Relaxed surfaces of CsC6 (R-3m)

Miller indices refer to the conventional cell with roughly a = 5.0 Å, c = 67.5 Å. A slab's termination, or an adsorbate's site, needn't be the most stable one. Unless it was free, the lattice is the bulk crystal's, which may come from another functional.

A (02-21) slab (120 C and 20 Cs atoms), relaxed in r2SCAN with the first 56 atoms held:
140
Lattice="4.9515 0 0 -2.4757 45.9291 0 0 0 28.1849" pbc="T T F"
Cs 2.476 2.887 12.043
Cs 2.476 8.934 12.232
C 0 16.774 12.477
C 2.476 16.779 12.476
C -1.237 39.739 12.475
C 1.237 39.739 12.475
C 0 22.809 12.665
C 2.476 22.809 12.664
C -1.237 45.773 12.663
C 1.237 45.773 12.663
C 1.239 5.879 12.851
C 3.713 5.879 12.851
C 0 28.844 12.853
C 2.476 28.838 12.852
C 1.237 16.752 13.191
C 3.715 16.752 13.191
C 0 39.716 13.189
C 2.476 39.722 13.19
C 1.237 22.787 13.379
C 3.715 22.787 13.379
C 0 45.751 13.377
C 2.476 45.751 13.378
C 0 5.852 13.566
C 2.476 5.857 13.565
C -1.237 28.821 13.567
C 1.237 28.821 13.567
Cs 0 13.697 13.81
Cs 0 19.744 13.998
Cs 0 25.785 14.186
Cs 0 31.832 14.375
C 1.237 16.707 14.618
C 3.715 16.707 14.618
C 0 39.677 14.619
C 2.476 39.672 14.62
C 1.237 22.742 14.806
C 3.715 22.742 14.806
C 0 45.707 14.807
C 2.476 45.707 14.808
C 0 5.812 14.996
C 2.476 5.807 14.995
C -1.237 28.777 14.994
C 1.237 28.777 14.994
C 0 16.685 15.332
C 2.476 16.691 15.333
C -1.239 39.65 15.334
C 1.239 39.65 15.334
C 0 22.72 15.52
C 2.476 22.72 15.521
C -1.239 45.684 15.522
C 1.239 45.684 15.522
C 1.237 5.79 15.71
C 3.715 5.79 15.71
C 2.476 28.749 15.709
C 0 28.755 15.708
Cs 2.476 36.594 15.953
Cs 2.476 42.642 16.141
Cs 2.476 15.81 5.892
Cs 2.476 30.072 6.254
Cs 2.476 20.269 7.159
Cs 2.476 25.659 7.314
Cs 0 38.688 7.89
C 0 17.179 8.154
C 2.476 17.254 8.205
C 0 22.955 8.335
C 2.476 22.945 8.358
C 0 28.701 8.513
C 2.476 28.628 8.562
C 1.233 17.141 8.9
C 3.718 17.141 8.9
C -1.234 22.923 9.079
C 1.234 22.923 9.079
Cs 0 43.063 9.199
C -1.233 28.699 9.26
C 1.233 28.699 9.26
C 1.234 16.974 10.345
C 3.717 16.974 10.345
C 2.476 39.842 10.278
C 0 39.914 10.33
C 1.236 22.874 10.528
C 3.716 22.874 10.528
C 2.476 45.486 10.505
C 0 45.601 10.519
C 2.476 6.208 10.702
C 0 6.251 10.733
C -1.234 28.778 10.712
C 1.234 28.778 10.712
C 2.476 16.902 11.048
C -1.242 39.83 11.024
C 1.242 39.83 11.024
C 0 16.892 11.05
C 0 22.853 11.237
C 2.476 22.852 11.235
C -1.241 45.67 11.206
C 1.241 45.67 11.206
C 1.24 6.067 11.395
C 3.712 6.067 11.395
C 0 28.815 11.421
C 2.476 28.806 11.418
C 0 16.714 16.764
C 2.476 16.723 16.767
C -1.24 39.462 16.79
C 1.24 39.462 16.79
C 0 22.676 16.948
C 2.476 22.676 16.95
C -1.235 45.788 16.979
C 1.235 45.788 16.979
C 0 28.636 17.135
C 2.476 28.627 17.137
C 1.242 5.699 17.161
C 3.71 5.699 17.161
C 1.234 16.751 17.473
C 3.717 16.751 17.473
C 0 39.278 17.452
C 2.476 39.321 17.483
C 2.476 0.043 17.679
C 1.236 22.654 17.657
C 3.716 22.654 17.657
C 2.476 45.856 17.666
C -1.234 28.555 17.84
C 1.234 28.555 17.84
C 0 5.614 17.855
C 2.476 5.687 17.907
C 1.233 16.83 18.925
C 3.718 16.83 18.925
Cs 0 2.466 18.986
C 1.234 22.606 19.106
C 3.717 22.606 19.106
C -1.233 28.387 19.284
C 1.233 28.387 19.284
C 2.476 16.901 19.623
C 0 16.827 19.672
C 0 22.574 19.85
C 2.476 22.583 19.827
C 0 28.35 20.031
C 2.476 28.275 19.98
Cs 0 6.841 20.295
Cs 2.476 19.87 20.871
Cs 2.476 25.26 21.026
Cs 2.476 15.457 21.931
Cs 2.476 29.719 22.293

A (10-11) slab (72 C and 12 Cs atoms), relaxed in r2SCAN with the first 28 atoms held:
84
Lattice="4.9515 0 0 -2.4757 22.9979 0 0 0 28.5427" pbc="T T F"
C 0 6.198 12.47
C 2.476 6.204 12.471
C 0 0.178 12.845
C 2.476 0.178 12.846
C 1.239 6.248 13.183
C 3.713 6.248 13.183
C 0 17.15 13.221
C 2.476 17.155 13.22
C 1.239 0.222 13.559
C 3.713 0.222 13.559
Cs 2.476 9.321 13.707
C -1.237 17.194 13.934
C 1.237 17.194 13.934
Cs 2.476 3.283 14.084
Cs 0 20.248 14.459
C 1.239 6.337 14.609
C 3.713 6.337 14.609
Cs 0 14.21 14.835
C 1.239 0.311 14.984
C 3.713 0.311 14.984
C 0 6.376 15.323
C 2.476 6.381 15.321
C -1.237 17.283 15.359
C 1.237 17.283 15.359
C 0 0.355 15.698
C 2.476 0.355 15.697
C 0 17.327 16.072
C 2.476 17.333 16.073
Cs 0 6.79 5.774
Cs 2.476 15.667 6.714
Cs 0 2.527 7.266
Cs 2.476 20.155 7.602
C 0 5.6 8.219
C 2.476 5.665 8.161
C 0 22.92 8.521
C 2.476 22.916 8.545
C 1.243 5.732 8.905
C 3.708 5.732 8.905
C 0 17.163 8.88
C 2.476 17.24 8.927
C -1.234 22.96 9.265
C 1.234 22.96 9.265
C -1.233 17.191 9.626
C 1.233 17.191 9.626
C 1.242 5.942 10.345
C 3.71 5.942 10.345
C 1.24 0.047 10.712
C 3.712 0.047 10.712
C 0 6.035 11.045
C 2.476 6.043 11.048
C -1.234 17.155 11.08
C 1.234 17.155 11.08
C 0 0.09 11.418
C 2.476 0.09 11.42
C 0 17.137 11.79
C 2.476 17.146 11.786
C 0 6.385 16.757
C 2.476 6.394 16.753
C 0 0.443 17.124
C 2.476 0.443 17.123
C 1.241 6.376 17.463
C 3.71 6.376 17.463
C 0 17.488 17.495
C 2.476 17.496 17.498
C 1.24 0.486 17.831
C 3.712 0.486 17.831
C -1.234 17.589 18.198
C 1.234 17.589 18.198
C 1.243 6.34 18.917
C 3.709 6.34 18.917
C 1.242 0.571 19.278
C 3.71 0.571 19.278
C 0 6.291 19.615
C -1.233 17.799 19.638
C 1.233 17.799 19.638
C 2.476 6.368 19.663
C 0 0.615 19.998
C 2.476 0.611 20.022
C 2.476 17.931 20.324
C 0 17.866 20.381
Cs 0 3.376 20.941
Cs 2.476 21.004 21.277
Cs 0 7.864 21.829
Cs 2.476 16.741 22.769

A (0 1 -1 23) slab (120 C and 20 Cs atoms), relaxed in r2SCAN with the first 54 atoms held:
140
Lattice="4.9515 0 0 2.4757 40.0957 0 0 0 28.3603" pbc="T T F"
C 2.476 33.619 12.315
C 4.951 33.623 12.319
C 2.476 4.012 12.355
C 4.951 4.012 12.356
C 2.476 14.498 12.392
C 4.951 14.5 12.397
C 3.713 33.033 12.724
C 6.19 33.033 12.724
C 1.237 3.426 12.765
C 3.715 3.426 12.765
C 1.237 13.914 12.806
C 3.715 13.914 12.806
Cs 4.951 27.195 13.1
Cs 2.476 8.086 13.197
Cs 2.476 18.582 13.248
Cs 4.951 37.69 13.151
C 3.713 31.862 13.542
C 6.19 31.862 13.542
C 1.237 2.255 13.583
C 3.715 2.255 13.583
C 1.237 12.743 13.623
C 3.715 12.743 13.623
C 2.476 1.669 13.992
C 4.951 1.67 13.991
C 2.476 12.154 14.028
C 4.951 12.158 14.032
C 2.476 31.277 13.95
C 4.951 31.279 13.956
C 2.476 0.496 14.811
C 4.951 0.497 14.81
C 4.951 10.982 14.847
C 2.476 30.107 14.774
C 4.951 30.103 14.77
C 2.476 10.984 14.852
C 3.715 29.517 15.179
C 6.188 29.517 15.179
C 3.715 40.006 15.22
C 6.188 40.006 15.22
C 1.239 10.398 15.261
C 3.713 10.398 15.261
Cs 2.476 23.679 15.554
Cs 2.476 34.174 15.606
Cs 4.951 4.57 15.651
Cs 4.951 15.066 15.703
C 3.715 28.346 15.996
C 6.188 28.346 15.996
C 3.715 38.835 16.037
C 6.188 38.835 16.037
C 1.239 9.227 16.078
C 3.713 9.227 16.078
C 2.476 27.763 16.41
C 4.951 27.761 16.405
C 2.476 38.248 16.447
C 4.951 38.249 16.446
Cs 2.476 0.226 6.449
Cs 2.476 10.212 6.445
Cs 2.476 20.708 6.484
Cs 2.476 36.241 7.125
C 3.712 39.059 8.832
C 6.191 39.059 8.832
C 1.237 9.492 8.961
C 3.714 9.492 8.961
C 1.237 19.978 9
C 3.715 19.978 9
C 4.951 38.437 9.19
C 2.476 38.463 9.236
C 2.476 8.859 9.305
C 4.951 8.866 9.31
C 2.476 19.346 9.345
C 4.951 19.351 9.349
C 4.951 37.172 9.931
C 2.476 7.575 9.995
C 4.951 7.6 10.035
C 2.476 18.064 10.038
C 2.476 37.229 10.024
C 4.951 18.087 10.076
Cs 4.951 1.387 10.228
Cs 4.951 12.019 10.153
Cs 4.951 22.478 10.169
Cs 2.476 31.114 10.299
C 3.714 36.589 10.337
C 6.189 36.589 10.337
C 1.237 6.973 10.367
C 3.714 6.973 10.367
C 1.237 17.461 10.41
C 3.714 17.461 10.41
C 1.238 5.764 11.134
C 3.714 5.764 11.134
C 3.714 35.38 11.106
C 6.189 35.38 11.106
C 1.238 16.251 11.175
C 3.714 16.251 11.175
C 2.476 5.174 11.526
C 4.951 5.187 11.547
C 2.476 34.804 11.519
C 4.951 34.788 11.491
C 2.476 15.659 11.565
C 4.951 15.674 11.587
C 2.476 8.65 16.493
C 4.951 8.658 16.501
C 2.476 26.6 17.234
C 4.951 26.589 17.219
C 2.476 7.486 17.324
C 4.951 7.498 17.34
C 2.476 37.092 17.283
C 4.951 37.082 17.267
C 3.714 26.006 17.622
C 6.189 26.006 17.622
C 1.237 6.904 17.727
C 3.714 6.904 17.727
C 3.714 36.499 17.673
C 6.189 36.499 17.673
C 3.714 24.769 18.341
C 6.189 24.769 18.341
C 1.238 5.651 18.419
C 3.714 5.651 18.419
Cs 2.476 11.23 18.384
C 3.714 35.252 18.372
C 6.189 35.252 18.372
C 4.951 24.121 18.631
C 4.951 34.586 18.624
C 2.476 4.984 18.666
C 4.951 4.996 18.707
C 2.476 24.129 18.66
C 2.476 34.598 18.664
C 4.951 33.195 19.03
C 2.476 3.589 19.064
C 4.951 3.594 19.085
C 2.476 33.2 19.051
C 1.235 2.879 19.212
C 3.716 2.879 19.212
C 2.476 22.773 19.179
C 4.951 22.775 19.167
C 3.711 32.484 19.182
C 6.192 32.484 19.182
Cs 2.476 0.145 19.446
C 3.713 22.088 19.411
C 6.19 22.088 19.411
Cs 4.951 29.749 19.403
Cs 4.951 19.58 20.348

A (11-29) slab (120 C and 20 Cs atoms), relaxed in r2SCAN with the first 51 atoms held:
140
Lattice="8.5762 0 0 -1.4294 24.1252 0 0 0 27.9093" pbc="T T F"
C -0.001 22.601 11.971
C 1.429 22.601 11.971
C 4.288 22.601 11.971
C 5.719 22.601 11.971
Cs 4.288 7.869 12.408
C 0 16.099 12.469
C 1.431 16.094 12.467
C 4.287 16.094 12.467
C 5.717 16.099 12.469
C 0.714 4.601 12.653
C 3.574 4.602 12.651
C 5.002 4.602 12.651
C 7.862 4.601 12.653
Cs 0 1.351 12.901
C -0.715 22.22 13.147
C 2.145 22.219 13.149
C 3.573 22.219 13.149
C 6.433 22.22 13.147
Cs 2.859 18.964 13.396
C -0.715 15.713 13.646
C 2.145 15.713 13.644
C 3.573 15.713 13.644
C 6.433 15.713 13.646
C 1.428 4.22 13.83
C 2.859 4.215 13.828
C 5.717 4.215 13.828
C 7.148 4.22 13.829
Cs 7.147 12.445 13.889
C 0 21.839 14.326
C 1.431 21.839 14.326
C 4.287 21.839 14.326
C 5.717 21.839 14.326
Cs 0 7.107 14.764
C -0.001 15.332 14.823
C 1.429 15.337 14.825
C 4.288 15.337 14.825
C 5.719 15.332 14.823
C 0.714 3.839 15.006
C 3.574 3.839 15.008
C 5.002 3.839 15.008
C 7.862 3.839 15.006
Cs 4.288 0.589 15.257
C -0.715 21.457 15.505
C 2.145 21.458 15.503
C 3.573 21.458 15.503
C 6.433 21.457 15.505
Cs 7.147 18.201 15.751
C -0.715 14.951 16
C 2.145 14.95 16.002
C 3.573 14.95 16.002
C 6.433 14.951 16
Cs 0.005 3.008 7.616
Cs 4.288 2.968 7.823
Cs 2.86 20.771 8.231
Cs 7.148 20.889 8.198
Cs 7.133 15.186 8.296
Cs -0.031 8.119 8.614
C 2.205 24.039 8.605
C 3.513 24.039 8.605
C 0.661 0.048 8.654
C 7.915 0.048 8.654
C 1.491 5.492 9.077
C 2.809 5.53 9.104
C 5.766 5.524 9.101
C 7.085 5.481 9.074
C 2.208 17.82 9.251
C 3.51 17.82 9.251
C -0.762 18.046 9.347
C 6.479 18.047 9.348
C 1.424 23.54 9.68
C 4.293 23.54 9.68
C -0.001 23.579 9.693
C 5.718 23.579 9.692
C 0.715 5.212 10.247
C 7.86 5.209 10.247
C 3.576 5.266 10.271
C 5 5.264 10.27
C 1.417 17.214 10.255
C 4.3 17.215 10.255
C -0.008 17.3 10.297
C 5.725 17.302 10.298
C 2.143 23.043 10.812
C 3.574 23.043 10.812
C -0.713 23.056 10.817
C 6.431 23.056 10.817
Cs 2.822 13.293 11.317
C 2.141 16.594 11.324
C 3.576 16.594 11.324
C -0.715 16.667 11.365
C 6.433 16.668 11.365
C 1.427 4.93 11.456
C 2.857 4.937 11.461
C 5.719 4.935 11.46
C 7.149 4.928 11.455
C 1.429 3.4 16.156
C 2.858 3.42 16.164
C 5.719 3.406 16.161
C 7.147 3.385 16.152
C 0.003 21.025 16.669
C 1.43 21.003 16.662
C 4.287 20.994 16.658
C 5.715 21.016 16.665
C 0.003 14.707 17.213
C 1.432 14.71 17.215
C 4.286 14.71 17.215
C 5.715 14.708 17.213
C 0.713 2.896 17.287
C 3.573 2.938 17.306
C 5.006 2.919 17.302
C 7.86 2.875 17.282
C -0.717 20.527 17.804
C 2.146 20.488 17.794
C 3.572 20.478 17.79
C 6.435 20.517 17.799
C 5.714 2.318 18.392
C 7.149 2.314 18.389
C 1.434 2.38 18.404
C 2.854 2.387 18.409
C -0.72 14.533 18.43
C 6.437 14.533 18.43
C 2.143 14.554 18.446
C 3.575 14.555 18.446
C 5.671 19.92 18.847
C 0.047 19.941 18.857
C 1.369 19.942 18.861
C 4.349 19.922 18.851
Cs 5.036 23.1 19.408
C 4.939 1.75 19.461
C 0.672 1.824 19.467
C 3.611 1.804 19.464
C 7.926 1.776 19.471
C 0.045 14.451 19.623
C 1.363 14.471 19.646
C 4.355 14.475 19.647
C 5.672 14.453 19.624
Cs 0.696 23.111 19.575
Cs 2.853 17.337 20.102
Cs 7.146 17.275 20.376
Cs 2.866 12.073 20.549
Cs 6.401 3.466 21.376

A (1 1 -2 12) slab (120 C and 20 Cs atoms), relaxed in r2SCAN with the first 45 atoms held:
140
Lattice="8.5762 0 0 2.8587 24.9986 0 0 0 27.6296" pbc="T T F"
C 0.714 1.131 11.717
C 3.574 1.13 11.719
C 5.002 1.13 11.719
C 7.862 1.131 11.717
Cs 8.576 4.407 11.784
C 4.288 12.595 12.62
C 5.719 12.59 12.618
C 8.575 12.59 12.618
C 10.006 12.595 12.62
C 4.287 19.114 12.736
C 5.717 19.114 12.736
C 8.576 19.114 12.736
C 10.007 19.114 12.736
C 1.429 0.635 12.853
C 2.86 0.64 12.855
C 5.716 0.64 12.855
C 7.147 0.635 12.853
Cs 2.859 8.823 13.689
C 2.145 12.099 13.755
C 3.573 12.099 13.755
C 6.433 12.1 13.753
C 7.861 12.1 13.753
Cs 7.147 15.359 13.813
C 2.145 18.624 13.872
C 3.573 18.624 13.872
C 6.433 18.623 13.874
C 7.861 18.623 13.874
Cs 2.859 21.889 13.934
C 0.714 0.149 13.993
C 7.862 0.149 13.993
C 3.574 0.15 13.991
C 5.002 0.15 13.991
Cs 4.288 3.426 14.057
C 1.431 11.609 14.891
C 4.287 11.609 14.891
C 5.717 11.614 14.893
C 8.576 11.614 14.893
C 4.288 18.133 15.01
C 5.719 18.133 15.01
C 8.575 18.133 15.01
C 10.006 18.133 15.01
C 4.287 24.658 15.128
C 5.717 24.653 15.126
C 8.576 24.653 15.126
C 10.007 24.658 15.128
Cs 4.274 4.649 7.383
Cs 2.859 24.24 7.537
Cs 7.148 24.192 7.55
C 2.794 2.133 8.187
C 5.781 2.14 8.188
C 1.481 2.173 8.214
C 7.094 2.177 8.216
Cs 2.822 11.364 8.406
Cs 7.149 17.509 8.365
C 4.351 21.423 8.426
C 5.656 21.404 8.416
C 8.637 21.404 8.416
C 9.942 21.423 8.426
C 2.205 14.236 9.341
C 3.512 14.234 9.34
C 0.711 1.93 9.381
C 3.573 1.883 9.36
C 5.002 1.885 9.361
C 7.866 1.932 9.382
C 3.57 20.825 9.449
C 6.436 20.805 9.441
C 7.858 20.804 9.441
C 10.723 20.825 9.449
C 6.485 14.55 9.52
C 7.808 14.551 9.521
C 4.298 13.689 10.39
C 9.995 13.693 10.392
C 5.721 13.788 10.441
C 8.572 13.79 10.442
C 4.288 20.222 10.524
C 5.719 20.212 10.523
C 8.575 20.212 10.523
C 10.005 20.222 10.524
C 2.861 1.549 10.554
C 5.715 1.55 10.554
C 1.432 1.553 10.557
C 7.144 1.554 10.558
Cs 7.103 9.889 11.229
Cs 2.865 16.478 11.334
C 2.142 13.106 11.488
C 3.575 13.105 11.487
C 6.432 13.161 11.513
C 7.862 13.162 11.513
C 6.434 19.638 11.623
C 7.86 19.638 11.623
C 3.573 19.653 11.626
C 10.72 19.653 11.626
C 2.144 11.193 16.048
C 3.573 11.194 16.048
C 6.431 11.221 16.052
C 7.862 11.221 16.052
C 2.144 17.588 16.125
C 3.574 17.588 16.125
C 6.43 17.57 16.12
C 7.864 17.57 16.12
C 3.574 24.083 16.231
C 10.72 24.083 16.231
C 6.431 24.145 16.259
C 7.863 24.143 16.258
Cs 7.137 20.741 16.468
Cs 8.619 2.264 16.765
C 1.432 10.828 17.234
C 4.286 10.829 17.235
C 5.716 10.854 17.233
C 8.578 10.852 17.233
C 4.286 17.001 17.215
C 5.714 16.984 17.207
C 8.58 16.984 17.207
C 10.007 17 17.214
C 4.287 23.466 17.307
C 10.007 23.464 17.306
C 5.709 23.565 17.359
C 8.585 23.56 17.356
C 6.489 16.361 18.223
C 7.804 16.361 18.222
C 3.518 22.716 18.235
C 10.776 22.715 18.234
C 2.197 16.405 18.258
C 3.52 16.407 18.258
C 2.142 10.511 18.435
C 3.575 10.512 18.435
C 6.437 10.555 18.429
C 7.856 10.552 18.428
C 6.493 23.027 18.414
C 7.802 23.022 18.413
Cs 7.118 7.473 18.834
Cs 4.983 13.635 19.098
Cs 9.301 13.633 19.098
Cs 2.854 19.656 19.171
Cs 4.349 0.855 19.464
C 1.368 10.21 19.598
C 4.349 10.213 19.6
C 5.67 10.212 19.578
C 8.623 10.206 19.576
Cs 2.855 8.891 21.897
